Relaxed structures from a DFT study of interstitial H at the Lomer edge dislocation in Ge (Fd-3m)

They can include metastable forms and reference structures, such as a clean host or a free molecule. Learned potentials proposed many of the starting structures, and made any amorphous part.

The defect in the dipole's cell (Ge560H, charge +1), relaxed in r2SCAN:
561
Lattice="19.962 -20.1924 -2.0262 19.9653 20.1924 1.9898 0 0 16.0607" pbc="T T T"
Ge 26.445 -5.021 -0.088
Ge 20.048 -18.036 -0.018
Ge 22.153 -16.591 -0.021
Ge 18.171 -16.549 -0.018
Ge 20.487 -12.272 -0.019
Ge 24.5 -12.273 -0.024
Ge 16.584 -12.212 -0.014
Ge 12.657 -12.089 -0.012
Ge 26.571 -10.853 -0.028
Ge 10.644 -10.764 -0.01
Ge 14.66 -10.766 -0.014
Ge 18.558 -10.794 -0.016
Ge 22.498 -10.824 -0.024
Ge 8.647 -6.774 -0.008
Ge 12.64 -6.774 -0.012
Ge 16.516 -6.61 -0.014
Ge 20.389 -6.497 -0.022
Ge 24.429 -6.464 -0.018
Ge 28.608 -6.345 -0.045
Ge 32.681 -6.315 -0.032
Ge 10.643 -5.475 -0.01
Ge 6.784 -5.266 -0.008
Ge 14.504 -5.266 -0.014
Ge 18.351 -5.055 -0.019
Ge 22.334 -5.041 -0.042
Ge 34.833 -4.958 -0.033
Ge 30.637 -4.781 -0.037
Ge 9.395 -1.312 -0.01
Ge 11.885 -1.312 -0.011
Ge 5.636 -0.822 -0.005
Ge 15.636 -0.817 -0.018
Ge 1.608 -0.746 -0.003
Ge 19.66 -0.738 -0.028
Ge 37.498 -0.692 -0.036
Ge 27.837 -0.568 -0.03
Ge 33.398 -0.55 -0.035
Ge 19.687 -19.443 1.99
Ge 22.333 -15.158 1.987
Ge 18.354 -15.132 1.99
Ge 20.393 -13.699 1.988
Ge 24.424 -13.74 1.983
Ge 16.516 -13.583 1.993
Ge 10.645 -9.428 1.998
Ge 14.66 -9.426 1.994
Ge 18.557 -9.4 1.991
Ge 22.497 -9.374 1.985
Ge 26.579 -9.352 1.982
Ge 30.623 -9.345 1.979
Ge 8.632 -8.104 1.999
Ge 12.656 -8.103 1.996
Ge 16.585 -7.98 1.993
Ge 20.488 -7.922 1.989
Ge 24.506 -7.934 1.984
Ge 28.598 -7.842 1.98
Ge 10.64 -4.175 1.998
Ge 6.87 -3.906 1.999
Ge 14.407 -3.909 1.996
Ge 22.062 -3.653 1.987
Ge 26.638 -3.706 1.982
Ge 18.139 -3.641 1.99
Ge 34.977 -3.5 1.976
Ge 30.688 -3.253 1.979
H 25.228 -2.679 1.985
Ge 8.87 -2.599 1.998
Ge 12.41 -2.598 1.997
Ge 5.194 -2.219 2.003
Ge 16.073 -2.211 1.992
Ge 20.004 -2.135 1.99
Ge 37.163 -2.109 1.972
Ge 28.373 -1.952 1.983
Ge 33.02 -1.966 1.976
Ge 23.662 -1.874 1.986
Ge 8.273 1.97 2.001
Ge 13.007 1.974 1.994
Ge 4.106 2.112 2.005
Ge 17.174 2.12 1.99
Ge 21.178 2.189 1.987
Ge 25.148 2.231 1.985
Ge 36.063 2.222 1.974
Ge 28.832 2.601 1.98
Ge 32.379 2.597 1.979
Ge 10.639 3.241 1.998
Ge 6.302 3.496 2.001
Ge 14.976 3.5 1.994
Ge 19.077 3.623 1.99
Ge 23.073 3.652 1.987
Ge 26.832 3.909 1.982
Ge 34.382 3.904 1.978
Ge 30.608 4.173 1.98
Ge 8.623 7.824 1.998
Ge 12.676 7.825 1.996
Ge 16.753 7.926 1.993
Ge 20.768 7.924 1.988
Ge 24.668 7.983 1.984
Ge 28.598 8.104 1.982
Ge 10.65 9.33 1.996
Ge 14.685 9.346 1.994
Ge 18.756 9.372 1.991
Ge 22.696 9.402 1.985
Ge 26.593 9.427 1.983
Ge 24.739 13.583 1.983
Ge 16.841 13.737 1.993
Ge 20.867 13.7 1.989
Ge 22.904 15.135 1.987
Ge 18.928 15.159 1.99
Ge 20.049 -18.035 3.997
Ge 22.153 -16.591 3.994
Ge 18.172 -16.549 3.998
Ge 20.487 -12.273 3.996
Ge 24.5 -12.273 3.991
Ge 16.584 -12.212 4
Ge 12.657 -12.089 4.003
Ge 26.571 -10.853 3.991
Ge 10.644 -10.765 4.005
Ge 14.66 -10.766 4.001
Ge 18.557 -10.795 3.999
Ge 22.498 -10.824 3.994
Ge 8.648 -6.774 4.007
Ge 12.64 -6.774 4.004
Ge 16.516 -6.609 4
Ge 20.39 -6.497 3.997
Ge 24.429 -6.465 3.986
Ge 28.607 -6.344 4.005
Ge 32.681 -6.314 3.987
Ge 10.644 -5.475 4.006
Ge 6.784 -5.266 4.007
Ge 14.504 -5.266 4.005
Ge 18.351 -5.055 3.999
Ge 22.335 -5.041 4.016
Ge 34.833 -4.958 3.985
Ge 30.636 -4.78 3.995
Ge 9.395 -1.312 4.006
Ge 11.885 -1.312 4.006
Ge 5.637 -0.822 4.011
Ge 15.636 -0.817 4.002
Ge 1.608 -0.746 4.013
Ge 19.66 -0.738 4.008
Ge 37.498 -0.692 3.981
Ge 27.838 -0.568 3.997
Ge 33.398 -0.55 3.987
Ge 7.864 0.555 4.009
Ge 13.412 0.56 4.003
Ge 3.762 0.695 4.013
Ge 17.509 0.704 4
Ge 21.499 0.808 4.018
Ge 25.601 0.829 3.984
Ge 35.624 0.826 3.982
Ge 29.358 1.313 3.987
Ge 31.854 1.308 3.986
Ge 10.644 4.776 4.006
Ge 6.435 4.957 4.009
Ge 14.853 4.96 4.003
Ge 18.91 5.05 4
Ge 22.897 5.064 3.997
Ge 26.746 5.269 3.99
Ge 34.47 5.265 3.985
Ge 30.609 5.475 3.987
Ge 8.593 6.307 4.007
Ge 12.695 6.308 4.004
Ge 16.82 6.463 4.001
Ge 20.858 6.498 3.997
Ge 24.735 6.613 3.991
Ge 28.613 6.774 3.989
Ge 32.606 6.773 3.985
Ge 14.693 10.848 4.003
Ge 18.761 10.823 3.999
Ge 22.698 10.795 3.993
Ge 26.594 10.766 3.991
Ge 24.67 12.213 3.991
Ge 16.76 12.273 4.001
Ge 20.77 12.274 3.996
Ge 12.681 12.362 4.004
Ge 19.113 16.592 3.998
Ge 23.089 16.551 3.995
Ge 21.213 18.039 3.995
Ge 26.444 -5.02 4.053
Ge 23.648 -0.595 4.071
Ge 19.686 -19.443 6.005
Ge 22.333 -15.158 6.002
Ge 18.354 -15.132 6.006
Ge 20.393 -13.699 6.004
Ge 24.424 -13.739 5.999
Ge 16.516 -13.583 6.008
Ge 10.644 -9.429 6.013
Ge 14.66 -9.426 6.009
Ge 18.555 -9.401 6.007
Ge 22.498 -9.37 6
Ge 26.573 -9.348 5.998
Ge 30.624 -9.347 6.001
Ge 8.632 -8.104 6.014
Ge 12.655 -8.104 6.011
Ge 16.584 -7.98 6.009
Ge 20.484 -7.922 6.007
Ge 24.501 -7.922 6.003
Ge 28.599 -7.849 6.014
Ge 10.642 -4.174 6.013
Ge 6.87 -3.905 6.015
Ge 14.415 -3.904 6.012
Ge 18.161 -3.639 6.007
Ge 22.139 -3.595 6.01
Ge 26.277 -3.481 6.004
Ge 34.961 -3.495 5.992
Ge 30.628 -3.24 5.999
Ge 8.87 -2.599 6.013
Ge 12.413 -2.6 6.013
Ge 5.194 -2.219 6.018
Ge 16.088 -2.216 6.008
Ge 20.034 -2.15 6.01
Ge 24.052 -2.109 6.006
Ge 37.155 -2.109 5.988
Ge 28.256 -1.972 6.006
Ge 32.992 -1.968 5.993
Ge 8.273 1.97 6.017
Ge 13.008 1.974 6.011
Ge 4.106 2.112 6.02
Ge 17.175 2.119 6.01
Ge 21.175 2.195 6.027
Ge 25.16 2.221 6.003
Ge 36.064 2.223 5.99
Ge 28.835 2.601 5.997
Ge 32.381 2.598 5.993
Ge 10.639 3.241 6.014
Ge 6.302 3.496 6.016
Ge 14.978 3.499 6.011
Ge 19.076 3.626 6.014
Ge 23.081 3.645 6.004
Ge 26.834 3.909 5.997
Ge 34.383 3.904 5.992
Ge 30.609 4.173 5.994
Ge 8.623 7.824 6.015
Ge 12.676 7.825 6.013
Ge 16.754 7.926 6.01
Ge 20.768 7.924 6.005
Ge 24.669 7.983 6
Ge 28.598 8.103 5.997
Ge 10.65 9.33 6.016
Ge 14.685 9.346 6.011
Ge 18.757 9.372 6.007
Ge 22.697 9.402 6.001
Ge 26.594 9.427 5.998
Ge 24.74 13.583 5.999
Ge 16.841 13.738 6.009
Ge 20.867 13.701 6.004
Ge 22.904 15.135 6.002
Ge 18.928 15.16 6.006
Ge 20.048 -18.036 8.012
Ge 22.153 -16.591 8.009
Ge 18.172 -16.549 8.012
Ge 20.487 -12.271 8.011
Ge 24.499 -12.273 8.007
Ge 16.584 -12.213 8.016
Ge 12.656 -12.089 8.018
Ge 26.568 -10.85 8.006
Ge 10.644 -10.765 8.02
Ge 14.66 -10.766 8.016
Ge 18.556 -10.795 8.015
Ge 22.497 -10.822 8.009
Ge 8.647 -6.774 8.022
Ge 12.639 -6.773 8.018
Ge 16.514 -6.61 8.017
Ge 20.387 -6.492 8.011
Ge 24.424 -6.451 8.007
Ge 28.562 -6.306 8.004
Ge 32.668 -6.308 8.002
Ge 10.642 -5.475 8.021
Ge 6.783 -5.266 8.022
Ge 14.503 -5.266 8.018
Ge 18.348 -5.057 8.015
Ge 22.33 -5.036 8.013
Ge 26.396 -4.957 8.008
Ge 34.824 -4.957 7.999
Ge 30.615 -4.777 8.005
Ge 9.396 -1.312 8.021
Ge 11.887 -1.312 8.021
Ge 5.637 -0.823 8.026
Ge 15.645 -0.819 8.016
Ge 1.607 -0.746 8.028
Ge 19.677 -0.741 8.016
Ge 23.722 -0.686 8.013
Ge 37.497 -0.692 7.995
Ge 27.833 -0.552 8.01
Ge 33.394 -0.552 8
Ge 7.864 0.555 8.024
Ge 13.417 0.557 8.017
Ge 3.762 0.694 8.028
Ge 17.52 0.699 8.014
Ge 21.557 0.756 8.01
Ge 25.603 0.822 8.009
Ge 35.622 0.825 7.997
Ge 29.366 1.313 8.003
Ge 31.858 1.312 8.002
Ge 10.644 4.776 8.022
Ge 6.435 4.957 8.024
Ge 14.853 4.961 8.019
Ge 18.91 5.051 8.02
Ge 22.902 5.063 8.011
Ge 26.747 5.268 8.006
Ge 34.47 5.265 8
Ge 30.61 5.474 8.002
Ge 8.592 6.307 8.023
Ge 12.695 6.308 8.021
Ge 16.82 6.463 8.019
Ge 20.86 6.496 8.012
Ge 24.737 6.614 8.007
Ge 28.613 6.773 8.004
Ge 32.607 6.773 8
Ge 14.691 10.85 8.019
Ge 18.761 10.824 8.015
Ge 22.698 10.796 8.008
Ge 26.595 10.766 8.006
Ge 24.671 12.213 8.007
Ge 16.76 12.273 8.017
Ge 20.77 12.274 8.011
Ge 12.679 12.363 8.023
Ge 19.107 16.593 8.014
Ge 23.087 16.552 8.01
Ge 21.21 18.038 8.01
Ge 19.686 -19.443 10.02
Ge 22.333 -15.158 10.017
Ge 18.354 -15.132 10.02
Ge 20.393 -13.699 10.018
Ge 24.423 -13.74 10.014
Ge 16.516 -13.583 10.024
Ge 10.644 -9.429 10.028
Ge 14.659 -9.426 10.024
Ge 18.555 -9.4 10.022
Ge 22.497 -9.368 10.016
Ge 26.57 -9.343 10.012
Ge 30.611 -9.334 10.01
Ge 8.632 -8.104 10.03
Ge 12.655 -8.103 10.026
Ge 16.583 -7.981 10.024
Ge 20.484 -7.921 10.019
Ge 24.499 -7.921 10.014
Ge 28.583 -7.826 10.011
Ge 10.643 -4.174 10.028
Ge 6.87 -3.905 10.03
Ge 14.416 -3.905 10.026
Ge 18.165 -3.638 10.02
Ge 22.148 -3.598 10.017
Ge 26.268 -3.49 10.013
Ge 34.957 -3.494 10.007
Ge 30.617 -3.237 10.01
Ge 8.871 -2.599 10.028
Ge 12.415 -2.6 10.028
Ge 5.193 -2.219 10.033
Ge 16.091 -2.217 10.023
Ge 20.043 -2.153 10.02
Ge 24.064 -2.11 10.017
Ge 37.153 -2.11 10.002
Ge 28.243 -1.972 10.014
Ge 32.986 -1.969 10.007
Ge 8.274 1.97 10.031
Ge 13.011 1.972 10.024
Ge 4.106 2.112 10.035
Ge 17.18 2.118 10.021
Ge 21.201 2.163 10.017
Ge 25.156 2.223 10.015
Ge 36.064 2.222 10.004
Ge 28.838 2.602 10.01
Ge 32.383 2.6 10.01
Ge 10.641 3.239 10.028
Ge 6.302 3.495 10.031
Ge 14.981 3.497 10.025
Ge 19.093 3.608 10.02
Ge 23.082 3.644 10.018
Ge 26.835 3.906 10.012
Ge 34.384 3.905 10.008
Ge 30.611 4.175 10.01
Ge 8.621 7.826 10.03
Ge 12.675 7.825 10.029
Ge 16.751 7.93 10.024
Ge 20.77 7.924 10.019
Ge 24.669 7.985 10.014
Ge 28.598 8.103 10.012
Ge 10.65 9.329 10.034
Ge 14.683 9.349 10.026
Ge 18.757 9.372 10.022
Ge 22.697 9.403 10.016
Ge 26.595 9.427 10.013
Ge 24.738 13.583 10.014
Ge 16.835 13.74 10.024
Ge 20.865 13.701 10.02
Ge 22.902 15.135 10.017
Ge 18.924 15.16 10.021
Ge 20.048 -18.035 12.027
Ge 22.152 -16.591 12.024
Ge 18.172 -16.549 12.027
Ge 20.487 -12.271 12.027
Ge 24.499 -12.273 12.021
Ge 16.584 -12.213 12.031
Ge 12.657 -12.089 12.034
Ge 26.568 -10.851 12.018
Ge 10.644 -10.765 12.035
Ge 14.66 -10.766 12.032
Ge 18.557 -10.795 12.029
Ge 22.498 -10.822 12.022
Ge 8.647 -6.774 12.037
Ge 12.64 -6.773 12.033
Ge 16.514 -6.61 12.031
Ge 20.387 -6.492 12.025
Ge 24.424 -6.451 12.021
Ge 28.562 -6.306 12.018
Ge 32.668 -6.308 12.015
Ge 10.642 -5.475 12.035
Ge 6.783 -5.266 12.037
Ge 14.503 -5.266 12.033
Ge 18.348 -5.057 12.027
Ge 22.33 -5.036 12.022
Ge 26.396 -4.956 12.018
Ge 34.824 -4.957 12.013
Ge 30.615 -4.777 12.014
Ge 9.396 -1.312 12.036
Ge 11.888 -1.312 12.035
Ge 5.637 -0.823 12.041
Ge 15.645 -0.819 12.029
Ge 1.607 -0.746 12.043
Ge 19.677 -0.74 12.024
Ge 23.722 -0.686 12.02
Ge 37.497 -0.692 12.01
Ge 27.832 -0.552 12.018
Ge 33.394 -0.552 12.013
Ge 7.864 0.555 12.039
Ge 13.417 0.557 12.032
Ge 3.762 0.694 12.043
Ge 17.52 0.699 12.027
Ge 21.558 0.756 12.023
Ge 25.604 0.823 12.022
Ge 35.622 0.825 12.011
Ge 29.366 1.313 12.017
Ge 31.858 1.312 12.017
Ge 10.644 4.775 12.035
Ge 6.435 4.957 12.039
Ge 14.854 4.959 12.031
Ge 18.91 5.051 12.019
Ge 22.902 5.063 12.023
Ge 26.747 5.268 12.019
Ge 34.47 5.265 12.016
Ge 30.61 5.475 12.018
Ge 8.592 6.307 12.037
Ge 12.696 6.305 12.034
Ge 16.82 6.463 12.027
Ge 20.86 6.496 12.026
Ge 24.737 6.614 12.02
Ge 28.613 6.773 12.02
Ge 32.607 6.774 12.016
Ge 18.759 10.824 12.029
Ge 22.697 10.796 12.023
Ge 26.594 10.766 12.021
Ge 14.688 10.851 12.033
Ge 24.67 12.213 12.022
Ge 16.757 12.274 12.031
Ge 20.768 12.275 12.026
Ge 12.674 12.366 12.035
Ge 19.106 16.593 12.029
Ge 23.086 16.552 12.025
Ge 21.21 18.038 12.025
Ge 19.687 -19.443 14.035
Ge 22.333 -15.158 14.032
Ge 18.354 -15.132 14.036
Ge 20.393 -13.699 14.033
Ge 24.424 -13.739 14.028
Ge 16.516 -13.583 14.039
Ge 10.644 -9.429 14.043
Ge 14.66 -9.426 14.04
Ge 18.555 -9.401 14.037
Ge 22.498 -9.37 14.031
Ge 26.573 -9.348 14.026
Ge 30.624 -9.348 14.018
Ge 8.632 -8.104 14.045
Ge 12.655 -8.104 14.04
Ge 16.585 -7.98 14.038
Ge 20.484 -7.922 14.031
Ge 24.501 -7.922 14.025
Ge 28.6 -7.849 14.007
Ge 10.642 -4.174 14.043
Ge 6.87 -3.905 14.045
Ge 14.415 -3.904 14.04
Ge 18.161 -3.64 14.033
Ge 22.139 -3.595 14.023
Ge 26.277 -3.482 14.021
Ge 34.961 -3.496 14.021
Ge 30.628 -3.24 14.021
Ge 8.87 -2.599 14.043
Ge 12.413 -2.6 14.043
Ge 5.193 -2.219 14.048
Ge 16.088 -2.216 14.037
Ge 20.034 -2.15 14.031
Ge 24.052 -2.109 14.027
Ge 37.155 -2.109 14.017
Ge 28.255 -1.972 14.021
Ge 32.992 -1.969 14.02
Ge 8.273 1.97 14.046
Ge 13.008 1.974 14.038
Ge 17.176 2.119 14.032
Ge 21.175 2.195 14.007
Ge 25.16 2.221 14.028
Ge 36.064 2.223 14.019
Ge 28.834 2.601 14.023
Ge 32.381 2.597 14.027
Ge 10.639 3.24 14.042
Ge 6.302 3.495 14.046
Ge 14.978 3.498 14.039
Ge 19.076 3.626 14.027
Ge 23.081 3.645 14.031
Ge 26.834 3.909 14.027
Ge 34.383 3.904 14.024
Ge 30.609 4.173 14.026
Ge 8.621 7.826 14.044
Ge 12.676 7.824 14.039
Ge 16.753 7.926 14.036
Ge 20.768 7.924 14.032
Ge 24.669 7.983 14.029
Ge 28.597 8.103 14.027
Ge 10.65 9.328 14.038
Ge 14.684 9.346 14.038
Ge 18.756 9.372 14.036
Ge 22.696 9.402 14.03
Ge 26.594 9.427 14.029
Ge 24.738 13.583 14.029
Ge 16.835 13.74 14.038
Ge 20.864 13.701 14.034
Ge 22.902 15.135 14.032
Ge 18.924 15.16 14.035
Ge 4.105 2.112 14.05
Ge 23.645 -0.595 15.963
Ge 13.412 0.56 16.046
Ge 17.509 0.703 16.042
Ge 21.497 0.809 16.016
Ge 25.6 0.828 16.047
Ge 35.624 0.826 16.026
Ge 29.358 1.313 16.032
Ge 31.854 1.308 16.034
Ge 10.644 4.776 16.05
Ge 14.853 4.96 16.046
Ge 18.91 5.05 16.04
Ge 22.897 5.064 16.036
Ge 26.746 5.27 16.035
Ge 34.47 5.265 16.031
Ge 30.609 5.475 16.033
Ge 12.694 6.308 16.048
Ge 16.82 6.462 16.045
Ge 20.858 6.498 16.041
Ge 24.735 6.613 16.036
Ge 28.613 6.774 16.035
Ge 32.606 6.773 16.031
Ge 14.692 10.848 16.047
Ge 18.761 10.823 16.044
Ge 22.698 10.795 16.038
Ge 26.594 10.766 16.036
Ge 24.67 12.213 16.037
Ge 16.76 12.272 16.045
Ge 20.769 12.274 16.041
Ge 12.68 12.362 16.046
Ge 19.107 16.593 16.043
Ge 23.087 16.552 16.04
Ge 21.21 18.038 16.04
Ge 7.863 0.555 16.054
Ge 3.762 0.694 16.058
Ge 6.435 4.957 16.054
Ge 8.592 6.307 16.051
